Relaxed surfaces of Sr4PbAs4 (P-43n)

Miller indices refer to the conventional cell with roughly a = 13.1 Å. A slab's termination, or an adsorbate's site, needn't be the most stable one. Unless it was free, the lattice is the bulk crystal's, which may come from another functional.

A (100) slab with As2Pb4Sr4 beyond the crystal's formula (As46Pb15Sr48, net moment 1.9 μB), relaxed in r2SCAN+rVV10:
109
Lattice="13.0998 0 0 0 13.0998 0 0 0 35.0496" pbc="T T F"
Pb 6.615 6.476 7.314
Pb 0.105 3.318 7.362
Pb 0.022 9.852 7.383
Sr 8.677 1.904 9.091
As 7.985 5.014 9.133
Sr 4.803 10.784 9.112
As 5.114 7.808 9.218
As 1.625 11.184 9.164
As 11.64 1.884 9.297
As 11.663 8.473 9.269
As 1.618 4.561 9.395
As 8.04 11.675 9.387
Sr 11.299 5.243 9.476
Sr 1.852 7.727 9.574
Sr 1.504 1.301 9.724
Sr 8.472 8.457 9.68
Sr 11.313 11.813 9.697
Sr 4.692 4.802 9.84
Pb 6.192 0.293 10.547
As 7.929 1.681 12.287
Sr 7.882 4.814 12.335
Sr 1.923 11.195 12.342
As 5.028 11.522 12.302
Sr 11.135 1.911 12.39
Sr 5.272 8.323 12.419
Sr 1.264 4.615 12.513
Sr 11.8 8.479 12.478
As 11.264 5.058 12.588
As 1.818 8.052 12.627
Sr 8.243 11.538 12.74
As 11.472 11.596 12.744
As 1.627 1.534 12.777
As 8.364 8.28 12.758
As 4.806 4.814 12.879
Sr 4.754 1.664 13.185
Pb 0.001 0 14.237
Pb 3.265 6.51 14.271
Pb 9.818 6.585 14.261
Sr 8.414 1.765 15.435
Sr 4.661 11.343 15.482
As 4.741 8.197 15.745
As 11.542 1.553 15.767
As 8.399 4.898 15.795
As 1.537 11.555 15.768
As 1.795 5.034 15.93
As 11.279 8.09 15.907
As 8.016 11.502 15.921
Sr 11.801 4.665 16.012
Sr 1.262 8.448 15.992
Sr 7.836 8.362 16.145
Sr 11.135 11.218 16.093
As 5.038 1.692 16.186
Sr 1.887 1.908 16.165
Sr 5.311 4.828 16.191
Pb 6.602 13.089 17.525
Sr 11.306 1.279 18.899
Sr 4.649 8.424 18.881
As 4.885 11.552 18.871
Sr 1.737 11.85 18.862
Sr 8.437 4.57 18.962
Sr 11.195 7.811 19.038
As 8.176 1.432 19.121
As 11.564 4.726 19.143
Sr 1.881 5.251 19.057
As 1.521 8.342 19.118
As 1.645 1.84 19.294
As 5.001 4.997 19.305
As 8.097 8.089 19.256
As 11.445 11.283 19.269
Sr 4.799 1.858 19.577
Sr 8.317 11.2 19.608
Pb 13.054 3.27 20.806
Pb 6.562 6.562 20.812
Pb 0.029 9.813 20.759
Sr 4.882 11.303 21.871
As 1.724 11.351 22.166
Sr 8.113 1.692 22.307
As 11.361 1.814 22.298
As 8.062 4.927 22.301
As 5.025 8.182 22.28
As 11.595 8.376 22.419
As 1.491 4.723 22.464
Sr 1.938 7.827 22.534
Sr 11.173 5.262 22.576
Sr 11.337 11.822 22.632
Sr 1.747 1.33 22.706
Sr 4.642 4.586 22.653
Sr 8.456 8.472 22.72
As 4.877 1.376 22.756
As 8.137 11.576 22.756
Pb 6.26 12.743 24.504
Sr 1.75 11.245 25.207
Sr 5.252 8.057 25.331
Sr 11.194 1.924 25.372
Sr 7.84 4.766 25.351
Sr 11.928 8.404 25.475
Sr 1.311 4.75 25.573
As 7.977 1.493 25.663
As 1.993 8.172 25.654
As 4.67 5.092 25.751
As 11.181 5.116 25.782
As 11.845 11.665 25.834
As 1.54 1.436 25.911
As 8.471 8.176 25.892
Sr 8.869 11.356 25.943
Sr 4.649 2.13 25.954
Pb 0.08 0.068 27.734
Pb 9.804 6.572 27.671
Pb 3.234 6.655 27.687

A (100) slab with As2Pb7Sr4 beyond the crystal's formula (As94Pb30Sr96), relaxed in r2SCAN+rVV10:
220
Lattice="18.5259 0 0 0 18.5259 0 0 0 35.0496" pbc="T T F"
Pb 9.276 0.059 7.318
Pb 18.491 9.301 7.297
Pb 2.365 2.285 7.375
Pb 6.875 6.915 7.376
Pb 11.554 11.552 7.386
Pb 16.107 16.314 7.399
Sr 11.165 4.48 9.013
Sr 16.638 4.777 9.013
As 0.077 11.335 9.14
Sr 1.759 14.074 9.103
Sr 7.495 14.288 9.107
As 9.198 2.04 9.16
As 0.303 2.48 9.183
As 9.009 6.791 9.186
As 0.046 7.256 9.159
As 9.449 11.736 9.159
As 18.17 16.203 9.233
As 9.402 16.602 9.205
As 4.33 2.245 9.29
As 4.927 7.167 9.324
As 13.55 11.514 9.28
As 14.182 16.299 9.309
As 13.969 2.439 9.352
As 13.854 6.859 9.376
As 4.557 15.952 9.382
Sr 6.855 4.184 9.54
Sr 2.445 5.063 9.548
Sr 16.086 13.471 9.539
Sr 11.704 14.354 9.555
Sr 11.953 0.021 9.718
Sr 16.407 0.412 9.721
Sr 11.437 8.882 9.677
Sr 15.862 9.285 9.69
Sr 2.151 18.203 9.704
Sr 6.56 18.511 9.68
Sr 2.475 9.119 9.793
Sr 7.341 9.379 9.76
Pb 4.66 13.439 10.545
Pb 13.901 4.638 10.832
Sr 9.576 2.132 12.342
Sr 0.306 11.438 12.347
Sr 9.258 11.975 12.334
As 2.448 13.714 12.291
As 6.821 13.937 12.293
Sr 0.012 2.702 12.354
As 11.663 4.503 12.37
As 16.147 4.74 12.366
Sr 9.287 6.539 12.368
Sr 18.193 7.115 12.37
Sr 0.009 15.829 12.393
Sr 8.938 16.377 12.385
Sr 4.18 2.345 12.487
Sr 5.075 6.89 12.509
Sr 13.453 11.629 12.484
Sr 14.351 16.167 12.498
As 6.976 4.406 12.608
As 2.29 4.865 12.614
As 16.245 13.675 12.608
As 11.556 14.111 12.621
As 11.438 9.23 12.722
Sr 4.533 16.198 12.741
As 6.754 0.041 12.766
As 16.336 0.044 12.766
As 2.464 9.228 12.841
As 7.019 9.319 12.775
As 16.065 9.36 12.765
As 2.214 18.446 12.758
As 11.733 18.451 12.801
Sr 13.811 7.149 12.942
Sr 13.989 2.128 12.951
Sr 4.712 11.447 13.165
Pb 6.927 2.278 14.244
Pb 9.249 9.277 14.249
Pb 0.013 0.011 14.27
Pb 2.328 6.96 14.286
Pb 16.2 11.571 14.274
Pb 11.602 16.218 14.272
Sr 16.467 4.535 15.467
Sr 11.337 4.722 15.49
Sr 7.213 13.803 15.458
Sr 2.072 13.979 15.463
As 9.144 2.457 15.735
As 0.009 2.197 15.791
As 0.113 6.806 15.789
As 9.256 7.078 15.76
As 9.264 11.448 15.79
As 18.403 11.733 15.791
As 9.378 16.062 15.757
As 0.013 16.331 15.775
As 4.842 2.262 15.912
As 4.434 6.978 15.923
As 14.093 11.524 15.906
As 4.753 16.058 15.929
As 13.697 16.25 15.921
As 13.808 2.407 16.047
Sr 2.401 4.184 16.017
Sr 6.875 5.047 15.987
As 14.016 6.854 16.042
Sr 11.656 13.45 16.003
Sr 16.143 14.333 16.012
Sr 15.831 0.015 16.142
Sr 11.412 0.361 16.143
Sr 11.96 9.238 16.132
Sr 7.096 18.15 16.13
Sr 2.742 18.465 16.104
Sr 16.379 8.918 16.169
Sr 6.579 9.249 16.178
Sr 2.114 9.6 16.194
As 4.528 11.63 16.168
Pb 13.925 4.628 17.523
Pb 4.643 13.928 17.526
Sr 18.153 2.168 18.908
Sr 9.243 2.681 18.859
As 11.627 4.737 18.881
Sr 9.604 7.149 18.869
Sr 8.912 11.43 18.896
Sr 0.029 11.975 18.927
Sr 9.25 15.844 18.897
Sr 0.356 16.399 18.892
Sr 5.051 2.385 19.044
Sr 18.46 6.52 18.958
Sr 14.335 11.646 19.035
As 6.862 13.815 19.011
As 2.415 14.024 19
Sr 13.452 16.133 19.049
As 2.263 4.43 19.143
As 16.056 4.512 19.121
As 6.979 4.837 19.124
Sr 4.189 6.86 19.053
As 11.524 13.695 19.138
As 16.25 14.091 19.135
As 7.077 0.009 19.261
As 2.467 0.125 19.267
As 6.816 9.154 19.308
As 16.329 9.248 19.282
As 2.199 9.258 19.29
As 11.737 9.385 19.267
As 16.066 18.409 19.285
As 11.446 18.524 19.253
Sr 13.803 2.048 19.583
Sr 13.978 7.191 19.595
Sr 4.536 11.34 19.558
Sr 4.721 16.47 19.586
Pb 9.271 0.012 20.788
Pb 2.284 2.328 20.787
Pb 6.968 6.927 20.784
Pb 0.005 9.251 20.792
Pb 11.574 11.591 20.777
Pb 16.221 16.188 20.777
Sr 11.446 4.542 21.883
Sr 2.132 13.809 22.098
Sr 7.153 13.987 22.11
As 9.238 6.791 22.219
As 18.454 16.062 22.246
As 9.31 2.239 22.267
As 0.049 2.501 22.274
Sr 16.197 4.726 22.309
As 18.439 7.046 22.299
As 0.046 11.46 22.286
As 9.362 11.729 22.286
As 9.231 16.358 22.327
As 4.404 2.276 22.435
As 4.863 6.963 22.443
As 13.675 11.547 22.445
As 14.111 16.237 22.427
Sr 6.884 4.179 22.543
Sr 2.339 5.075 22.56
Sr 16.166 13.441 22.553
Sr 11.627 14.339 22.564
Sr 11.968 0.004 22.71
Sr 16.376 0.327 22.661
Sr 11.437 8.958 22.706
Sr 2.71 9.255 22.692
Sr 15.823 9.253 22.662
Sr 7.114 9.604 22.68
As 4.742 11.653 22.677
As 4.505 16.136 22.688
Sr 2.13 18.222 22.709
Sr 6.547 18.507 22.686
As 13.934 2.441 22.753
As 13.711 6.814 22.762
Pb 4.641 13.889 24.218
Pb 13.438 4.603 24.504
Sr 9.38 1.924 25.286
Sr 9.118 6.789 25.263
Sr 18.201 7.112 25.348
Sr 0.413 11.384 25.329
Sr 0.022 15.838 25.329
Sr 18.511 2.702 25.365
Sr 9.284 11.931 25.362
Sr 8.883 16.356 25.373
Sr 4.184 2.409 25.507
Sr 5.062 6.818 25.505
Sr 13.47 11.706 25.513
Sr 14.353 16.088 25.493
As 7.164 4.336 25.726
As 15.952 4.703 25.666
As 16.299 13.61 25.742
As 2.44 13.824 25.696
As 6.859 13.941 25.675
As 2.244 4.932 25.76
As 16.202 9.621 25.819
As 11.514 14.243 25.769
As 16.602 18.389 25.841
As 2.04 0.067 25.89
As 6.792 0.257 25.865
Sr 14.288 1.768 25.939
Sr 14.073 7.504 25.949
As 2.481 8.962 25.867
As 7.255 9.219 25.892
As 11.335 9.189 25.913
As 11.734 18.343 25.888
Sr 4.777 11.153 26.038
Sr 4.48 16.626 26.037
Pb 6.915 2.388 27.676
Pb 2.284 6.898 27.674
Pb 16.314 11.684 27.652
Pb 11.554 16.24 27.663
Pb 0.057 18.514 27.73
Pb 9.301 9.302 27.754

A (100) slab with As2Pb7Sr4 beyond the crystal's formula (As94Pb30Sr96, net moment 1.8 μB), relaxed in r2SCAN+rVV10:
220
Lattice="18.5259 0 0 0 18.5259 0 0 0 35.0496" pbc="T T F"
Pb 9.272 0.056 7.31
Pb 6.876 6.922 7.343
Pb 18.512 9.305 7.308
Pb 2.366 2.294 7.377
Pb 11.548 11.533 7.39
Pb 16.103 16.324 7.403
Sr 11.145 4.486 9.014
Sr 16.643 4.788 9.02
As 9.197 2.033 9.15
As 0.071 11.341 9.14
As 9.455 11.751 9.145
Sr 1.759 14.079 9.103
Sr 7.488 14.294 9.099
As 0.305 2.482 9.18
As 9.029 6.778 9.228
As 0.052 7.269 9.162
As 18.166 16.207 9.227
As 9.401 16.599 9.203
As 4.325 2.242 9.28
As 13.551 11.522 9.274
As 14.18 16.301 9.305
As 13.973 2.433 9.353
As 13.867 6.859 9.379
As 4.907 7.156 9.366
As 4.553 15.962 9.383
Sr 6.853 4.248 9.487
Sr 16.085 13.47 9.546
Sr 2.467 5.078 9.566
Sr 11.694 14.353 9.561
Sr 6.565 0 9.681
Sr 11.943 0.026 9.716
Sr 16.409 0.426 9.73
Sr 11.423 8.854 9.689
Sr 7.328 9.328 9.701
Sr 15.857 9.29 9.697
Sr 2.153 18.204 9.713
Sr 2.511 9.123 9.809
Pb 4.656 13.447 10.545
Pb 13.898 4.635 10.828
Sr 9.568 2.137 12.332
Sr 9.243 11.962 12.32
As 2.443 13.716 12.288
As 6.817 13.94 12.288
Sr 0.012 2.703 12.36
As 11.672 4.495 12.377
As 16.148 4.739 12.363
Sr 9.285 6.53 12.358
Sr 18.196 7.119 12.38
Sr 0.303 11.438 12.351
Sr 0.006 15.831 12.399
Sr 8.934 16.376 12.382
Sr 4.185 2.354 12.481
Sr 5.083 6.893 12.502
Sr 13.447 11.63 12.486
Sr 14.347 16.171 12.503
As 6.971 4.393 12.593
As 2.279 4.861 12.629
As 16.242 13.676 12.61
As 11.547 14.109 12.624
As 11.449 9.229 12.732
As 7.028 9.324 12.748
Sr 4.533 16.202 12.743
As 6.752 0.04 12.769
As 16.337 0.043 12.768
As 16.064 9.363 12.769
As 2.215 18.45 12.762
As 11.729 18.45 12.8
Sr 13.813 7.142 12.944
As 2.452 9.231 12.857
Sr 13.986 2.129 12.953
Sr 4.717 11.441 13.158
Pb 6.926 2.279 14.241
Pb 9.246 9.272 14.237
Pb 0.014 0.012 14.275
Pb 2.334 6.959 14.292
Pb 16.196 11.572 14.276
Pb 11.597 16.219 14.272
Sr 16.468 4.536 15.467
Sr 11.335 4.721 15.492
Sr 7.214 13.8 15.454
Sr 2.073 13.979 15.462
As 9.141 2.456 15.734
As 0.005 2.195 15.796
As 0.115 6.808 15.79
As 9.255 7.079 15.759
As 9.261 11.442 15.786
As 18.396 11.739 15.792
As 9.377 16.061 15.758
As 0.012 16.329 15.776
As 4.844 2.261 15.913
As 4.436 6.98 15.926
As 14.091 11.527 15.906
As 4.753 16.058 15.93
As 13.694 16.251 15.918
As 13.808 2.406 16.049
Sr 2.4 4.18 16.018
Sr 6.876 5.047 15.982
As 14.016 6.853 16.046
Sr 11.647 13.448 16
Sr 16.14 14.335 16.017
Sr 15.83 0.016 16.145
Sr 11.409 0.362 16.144
Sr 11.956 9.238 16.125
Sr 7.096 18.152 16.13
Sr 2.744 18.466 16.107
Sr 16.379 8.918 16.172
Sr 6.583 9.25 16.173
Sr 2.111 9.603 16.191
As 4.528 11.632 16.162
Pb 13.925 4.626 17.525
Pb 4.645 13.926 17.525
Sr 18.154 2.167 18.913
Sr 9.245 2.677 18.861
As 11.629 4.736 18.886
Sr 9.606 7.151 18.866
Sr 8.912 11.428 18.889
Sr 0.028 11.975 18.927
Sr 9.249 15.848 18.902
Sr 0.357 16.399 18.894
Sr 5.051 2.384 19.047
Sr 18.461 6.516 18.958
Sr 14.335 11.648 19.033
As 6.862 13.813 19.008
As 2.415 14.022 18.996
Sr 13.448 16.141 19.049
As 2.262 4.426 19.144
As 16.055 4.511 19.122
As 6.981 4.834 19.117
Sr 4.184 6.86 19.053
As 11.527 13.697 19.136
As 16.25 14.093 19.139
As 7.079 0.009 19.26
As 11.44 0.001 19.253
As 2.466 0.127 19.269
As 6.818 9.15 19.304
As 16.326 9.249 19.285
As 2.196 9.261 19.286
As 11.742 9.39 19.264
As 16.065 18.409 19.285
Sr 13.799 2.047 19.588
Sr 13.976 7.188 19.596
Sr 4.538 11.337 19.556
Sr 4.722 16.471 19.584
Pb 9.266 0.015 20.798
Pb 2.287 2.327 20.792
Pb 6.968 6.919 20.776
Pb 0.006 9.249 20.79
Pb 11.573 11.594 20.773
Pb 16.22 16.192 20.779
Sr 11.441 4.536 21.89
Sr 2.134 13.81 22.095
Sr 7.147 13.984 22.107
As 9.241 6.801 22.2
As 18.453 16.064 22.247
As 9.316 2.228 22.293
As 0.048 2.501 22.274
Sr 16.199 4.725 22.309
As 18.442 7.043 22.296
As 0.045 11.459 22.285
As 9.364 11.729 22.282
As 9.23 16.347 22.316
As 4.861 6.972 22.427
As 13.675 11.55 22.441
As 14.108 16.245 22.424
As 4.392 2.279 22.451
Sr 6.887 4.171 22.549
Sr 16.168 13.443 22.549
Sr 2.349 5.068 22.568
Sr 11.627 14.343 22.561
Sr 11.955 0.018 22.725
Sr 16.374 0.33 22.665
Sr 11.437 8.96 22.701
Sr 2.712 9.254 22.686
Sr 15.823 9.255 22.656
Sr 7.118 9.598 22.67
As 4.742 11.649 22.679
As 4.498 16.126 22.682
Sr 2.136 18.227 22.721
Sr 6.538 18.507 22.696
As 13.935 2.443 22.759
As 13.712 6.817 22.766
Pb 4.638 13.89 24.222
Pb 13.442 4.604 24.507
Sr 9.122 6.751 25.245
Sr 9.329 1.936 25.345
Sr 18.202 7.107 25.341
Sr 0.427 11.38 25.321
Sr 0.027 15.845 25.332
Sr 0 2.695 25.365
Sr 9.29 11.933 25.354
Sr 8.857 16.368 25.36
Sr 5.078 6.795 25.487
Sr 13.469 11.706 25.506
Sr 14.353 16.096 25.486
Sr 4.249 2.408 25.561
As 7.156 4.354 25.684
As 15.961 4.706 25.666
As 16.301 13.611 25.747
As 2.435 13.818 25.695
As 6.861 13.926 25.673
As 6.78 0.236 25.823
As 2.242 4.935 25.771
As 16.205 9.623 25.825
As 11.521 14.24 25.774
As 16.6 18.388 25.844
As 2.033 0.065 25.902
Sr 14.294 1.773 25.947
Sr 14.078 7.501 25.949
As 2.484 8.958 25.869
As 7.269 9.212 25.888
As 11.341 9.193 25.913
As 11.749 18.335 25.902
Sr 4.788 11.146 26.029
Sr 4.488 16.643 26.037
Pb 16.324 11.687 27.648
Pb 6.923 2.387 27.707
Pb 2.294 6.896 27.672
Pb 9.304 9.279 27.743
Pb 11.536 16.242 27.659
Pb 0.055 18.515 27.739

A (100) slab with Pb3 beyond the crystal's formula (As32Pb11Sr32), relaxed in r2SCAN+rVV10:
75
Lattice="13.0998 0 0 0 13.0998 0 0 0 28.4998" pbc="T T F"
Pb 6.55 6.55 7.309
Pb 0.074 3.25 7.389
Pb 13.025 9.85 7.389
Sr 8.372 2.032 9.017
Sr 4.728 11.068 9.017
As 11.554 1.939 9.169
As 8.012 5.16 9.15
As 5.088 7.939 9.15
As 1.546 11.161 9.169
As 1.47 4.639 9.272
As 11.63 8.461 9.272
As 4.939 1.52 9.384
As 8.161 11.58 9.384
Sr 11.214 5.296 9.537
Sr 1.886 7.804 9.537
Sr 1.778 1.225 9.709
Sr 4.655 4.667 9.692
Sr 8.444 8.433 9.692
Sr 11.321 11.874 9.709
Pb 6.55 0 10.853
Sr 7.831 4.808 12.337
Sr 5.269 8.291 12.337
As 8.046 1.661 12.395
Sr 11.18 1.913 12.357
Sr 1.919 11.187 12.357
As 5.054 11.439 12.395
Sr 1.288 4.64 12.471
Sr 11.812 8.46 12.471
As 11.294 5.041 12.603
As 1.805 8.059 12.603
As 1.573 1.536 12.746
As 11.527 11.564 12.746
As 4.74 4.871 12.779
As 8.36 8.228 12.779
Sr 4.713 1.718 12.981
Sr 8.386 11.381 12.981
Pb 0 0 14.25
Pb 3.267 6.55 14.25
Pb 9.833 6.55 14.25
Sr 8.386 1.718 15.519
Sr 4.713 11.381 15.519
As 8.36 4.871 15.721
As 4.74 8.228 15.721
As 11.527 1.536 15.753
As 1.573 11.564 15.753
As 1.805 5.041 15.896
As 11.294 8.059 15.896
Sr 11.812 4.64 16.028
Sr 1.288 8.46 16.028
As 5.054 1.661 16.105
Sr 1.919 1.913 16.143
Sr 11.18 11.187 16.143
As 8.046 11.439 16.105
Sr 5.269 4.808 16.163
Sr 7.831 8.291 16.163
Pb 6.55 0 17.646
Sr 11.321 1.225 18.791
Sr 8.444 4.667 18.807
Sr 4.655 8.433 18.807
Sr 1.778 11.874 18.791
Sr 1.886 5.296 18.962
Sr 11.214 7.804 18.962
As 8.161 1.52 19.116
As 4.939 11.58 19.116
As 11.63 4.639 19.228
As 1.47 8.461 19.228
As 1.546 1.939 19.331
As 5.088 5.16 19.349
As 8.012 7.939 19.349
As 11.554 11.161 19.331
Sr 4.728 2.032 19.482
Sr 8.372 11.068 19.482
Pb 13.025 3.25 21.111
Pb 0.074 9.85 21.111
Pb 6.55 6.55 21.191

A (100) slab with As2Pb6 beyond the crystal's formula (As66Pb22Sr64), relaxed in r2SCAN+rVV10:
152
Lattice="13.0998 0 0 0 26.1995 0 0 0 31.5302" pbc="T T F"
Pb 0.005 13.053 8.814
Pb 6.501 22.912 8.824
Pb 0.006 26.18 8.799
Pb 6.637 3.303 8.88
Pb 6.482 9.783 8.891
Pb 6.625 16.329 8.904
As 3.673 22.874 9.409
Sr 1.801 4.55 10.514
Sr 11.273 8.547 10.514
Sr 1.837 17.516 10.547
Sr 11.201 21.648 10.574
As 1.426 1.427 10.662
As 5 4.612 10.669
As 8.095 8.461 10.669
As 11.642 11.671 10.654
As 1.465 14.429 10.674
As 5.007 17.569 10.73
As 8.041 21.524 10.734
As 11.626 24.8 10.66
As 7.988 1.877 10.761
As 5.075 11.14 10.786
As 8.044 14.959 10.777
As 5.015 24.38 10.823
As 11.479 5.032 10.89
As 1.609 8.038 10.89
As 11.515 18.108 10.9
As 1.933 21.387 10.852
Sr 8.448 11.81 11.049
Sr 8.457 24.886 10.984
Sr 4.612 1.373 11.056
Sr 4.668 14.29 11.065
Sr 11.201 1.873 11.186
Sr 8.321 5.31 11.215
Sr 4.777 7.772 11.221
Sr 1.889 11.18 11.214
Sr 11.229 14.957 11.195
Sr 8.37 18.338 11.225
Sr 4.99 20.702 11.253
Sr 1.76 24.469 11.317
Pb 0.117 19.677 12.277
Pb 13.09 6.541 12.376
Sr 11.822 11.34 13.845
Sr 1.273 1.751 13.874
Sr 4.623 4.639 13.871
As 1.492 4.886 13.916
As 11.598 8.199 13.909
Sr 8.467 8.439 13.861
Sr 1.286 14.82 13.868
Sr 4.595 17.679 13.921
As 1.484 17.961 13.928
As 11.628 21.295 13.865
Sr 8.479 21.532 13.88
Sr 11.793 24.427 13.87
Sr 7.815 1.9 13.954
Sr 5.263 11.167 13.994
Sr 7.84 14.981 13.979
Sr 5.218 24.243 14.048
As 4.734 1.502 14.118
As 8.357 11.556 14.111
As 4.752 14.559 14.125
As 8.324 24.684 14.083
As 11.28 1.691 14.269
As 8.116 4.998 14.253
As 4.975 8.064 14.262
As 1.81 11.396 14.3
As 11.289 14.755 14.284
As 8.134 18.08 14.263
As 4.961 21.152 14.289
As 1.807 24.519 14.378
Sr 11.253 4.83 14.492
Sr 1.837 8.25 14.5
Sr 11.301 17.933 14.455
Sr 1.833 21.345 14.497
Pb 9.802 0.018 15.725
Pb 3.298 0.018 15.805
Pb 6.55 6.533 15.765
Pb 3.283 13.07 15.777
Pb 9.817 13.07 15.754
Pb 6.55 19.615 15.765
Sr 1.847 4.83 17.038
Sr 11.263 8.25 17.03
Sr 11.267 21.345 17.033
Sr 1.799 17.933 17.075
As 11.29 11.396 17.231
As 1.811 14.755 17.246
As 8.139 21.152 17.241
As 11.293 24.519 17.152
As 1.819 1.691 17.261
As 4.984 4.998 17.277
As 8.125 8.064 17.268
As 4.966 18.08 17.267
As 8.366 1.502 17.412
As 4.742 11.556 17.42
As 8.348 14.559 17.405
As 4.776 24.684 17.447
Sr 7.837 11.167 17.536
Sr 7.882 24.243 17.483
Sr 5.285 1.9 17.576
As 11.607 4.886 17.615
As 1.502 8.199 17.621
Sr 5.26 14.981 17.551
Sr 8.505 17.679 17.609
As 11.615 17.961 17.602
Sr 11.826 1.751 17.656
Sr 8.477 4.639 17.659
Sr 4.633 8.439 17.669
Sr 1.277 11.34 17.685
Sr 11.814 14.82 17.662
As 1.472 21.295 17.665
Sr 4.621 21.532 17.651
Sr 1.307 24.427 17.66
Pb 0.01 6.541 19.154
Pb 12.982 19.677 19.253
Sr 11.34 24.469 20.214
Sr 1.899 1.873 20.345
Sr 4.779 5.31 20.315
Sr 8.323 7.772 20.309
Sr 11.211 11.18 20.316
Sr 1.871 14.957 20.336
Sr 4.73 18.338 20.305
Sr 8.11 20.702 20.277
Sr 8.488 1.373 20.475
Sr 4.652 11.81 20.481
Sr 8.432 14.29 20.466
Sr 4.643 24.886 20.546
As 1.621 5.032 20.64
As 11.491 8.038 20.64
As 1.585 18.108 20.63
As 8.025 11.14 20.744
As 11.167 21.387 20.678
As 8.085 24.38 20.708
As 5.111 1.877 20.769
As 5.056 14.959 20.753
As 8.093 17.569 20.8
As 5.058 21.524 20.796
As 11.674 1.427 20.868
As 8.1 4.612 20.861
As 5.005 8.461 20.861
As 1.458 11.671 20.876
As 11.635 14.429 20.857
As 1.473 24.8 20.87
Sr 11.298 4.55 21.016
Sr 1.827 8.547 21.016
Sr 11.263 17.516 20.983
Sr 1.898 21.648 20.956
As 9.427 22.874 22.121
Pb 6.617 9.783 22.639
Pb 6.475 16.329 22.626
Pb 6.463 3.303 22.65
Pb 13.094 13.053 22.716
Pb 6.598 22.912 22.706
Pb 13.093 26.18 22.731

A (100) slab with As2Pb6 beyond the crystal's formula (As66Pb22Sr64, net moment 2 μB), relaxed in r2SCAN+rVV10:
152
Lattice="13.0998 0 0 0 26.1995 0 0 0 31.5302" pbc="T T F"
Pb 0.008 13.072 8.818
Pb 6.79 23.035 8.777
Pb 0.064 26.174 8.814
Pb 6.677 3.302 8.894
Pb 6.494 9.795 8.892
Pb 6.645 16.329 8.889
As 4.012 23.126 9.24
Sr 1.818 4.544 10.52
Sr 11.283 8.557 10.519
Sr 1.836 17.598 10.541
Sr 11.266 21.626 10.561
As 1.472 1.396 10.674
As 5.02 4.62 10.669
As 8.102 8.468 10.675
As 11.648 11.674 10.658
As 1.461 14.459 10.663
As 5.015 17.61 10.678
As 8.063 21.515 10.744
As 11.697 24.778 10.666
As 8.032 1.901 10.786
As 5.077 11.151 10.78
As 8.035 14.961 10.788
As 5.215 24.507 10.759
As 11.493 5.02 10.892
As 1.617 8.034 10.895
As 11.47 18.09 10.922
As 1.668 21.123 10.922
Sr 4.663 14.317 11.05
Sr 8.566 24.93 11.025
Sr 4.632 1.423 11.083
Sr 8.451 11.818 11.056
Sr 4.898 20.768 11.115
Sr 11.242 1.875 11.193
Sr 8.338 5.321 11.226
Sr 4.787 7.78 11.217
Sr 1.89 11.187 11.206
Sr 11.216 14.952 11.203
Sr 8.322 18.343 11.247
Sr 1.836 24.278 11.234
Pb 13.096 6.535 12.376
Pb 0.008 19.612 12.369
Sr 11.822 11.339 13.849
Sr 1.288 1.723 13.86
Sr 4.627 4.645 13.875
As 1.495 4.867 13.911
As 11.602 8.19 13.912
Sr 8.471 8.444 13.865
Sr 1.284 14.807 13.852
Sr 4.624 17.712 13.872
As 1.49 17.936 13.919
As 11.601 21.271 13.925
Sr 8.47 21.517 13.859
Sr 11.831 24.399 13.874
Sr 7.834 1.905 13.982
Sr 5.264 11.17 13.985
Sr 7.836 14.98 13.99
Sr 5.242 24.246 14.043
As 4.748 1.499 14.144
As 8.355 11.558 14.12
As 4.745 14.575 14.116
As 8.339 24.662 14.102
As 4.99 21.15 14.213
As 11.296 1.66 14.279
As 8.122 5.002 14.261
As 4.975 8.065 14.258
As 1.812 11.39 14.292
As 11.291 14.735 14.288
As 8.13 18.08 14.289
As 1.839 24.488 14.316
Sr 11.263 4.815 14.496
Sr 1.838 8.249 14.497
Sr 11.269 17.889 14.497
Sr 1.859 21.304 14.474
Pb 9.814 26.188 15.736
Pb 6.55 6.541 15.765
Pb 3.284 13.069 15.765
Pb 9.815 13.069 15.765
Pb 6.55 19.638 15.765
Pb 3.285 26.188 15.794
Sr 1.837 4.815 17.034
Sr 11.262 8.249 17.034
Sr 1.831 17.889 17.033
Sr 11.24 21.304 17.056
As 11.288 11.39 17.238
As 1.808 14.735 17.243
As 4.97 18.08 17.241
As 11.261 24.488 17.214
As 1.804 1.66 17.251
As 4.978 5.002 17.269
As 8.125 8.065 17.272
As 8.11 21.15 17.317
As 8.352 1.499 17.386
As 4.745 11.558 17.41
As 8.355 14.575 17.414
As 4.76 24.662 17.428
Sr 5.265 1.905 17.548
Sr 7.836 11.17 17.546
Sr 5.264 14.98 17.54
Sr 7.858 24.246 17.487
As 11.605 4.867 17.619
As 1.498 8.19 17.618
As 11.61 17.936 17.611
As 1.499 21.271 17.605
Sr 11.812 1.723 17.67
Sr 8.472 4.645 17.655
Sr 4.628 8.444 17.665
Sr 1.278 11.339 17.681
Sr 11.815 14.807 17.679
Sr 8.476 17.712 17.658
Sr 4.63 21.517 17.671
Sr 1.268 24.399 17.656
Pb 0.003 6.535 19.154
Pb 13.092 19.612 19.161
Sr 1.858 1.875 20.337
Sr 4.762 5.321 20.304
Sr 8.312 7.78 20.314
Sr 11.21 11.187 20.324
Sr 1.883 14.952 20.327
Sr 4.778 18.343 20.283
Sr 11.264 24.278 20.296
Sr 8.468 1.423 20.447
Sr 8.202 20.768 20.415
Sr 4.648 11.818 20.475
Sr 8.437 14.317 20.48
Sr 4.533 24.93 20.505
As 1.606 5.02 20.638
As 11.483 8.034 20.636
As 1.629 18.09 20.609
As 11.432 21.123 20.609
As 5.068 1.901 20.744
As 5.065 14.961 20.743
As 8.022 11.151 20.75
As 5.037 21.515 20.787
As 7.885 24.507 20.771
As 11.628 1.396 20.856
As 8.08 4.62 20.861
As 4.998 8.468 20.855
As 1.451 11.674 20.872
As 11.638 14.459 20.867
As 8.085 17.61 20.852
As 1.403 24.778 20.864
Sr 11.282 4.544 21.01
Sr 1.817 8.557 21.011
Sr 11.264 17.598 20.989
Sr 1.834 21.626 20.969
As 9.088 23.126 22.29
Pb 6.423 3.302 22.637
Pb 6.605 9.795 22.638
Pb 6.455 16.329 22.641
Pb 13.092 13.072 22.712
Pb 13.036 26.174 22.716
Pb 6.31 23.035 22.753
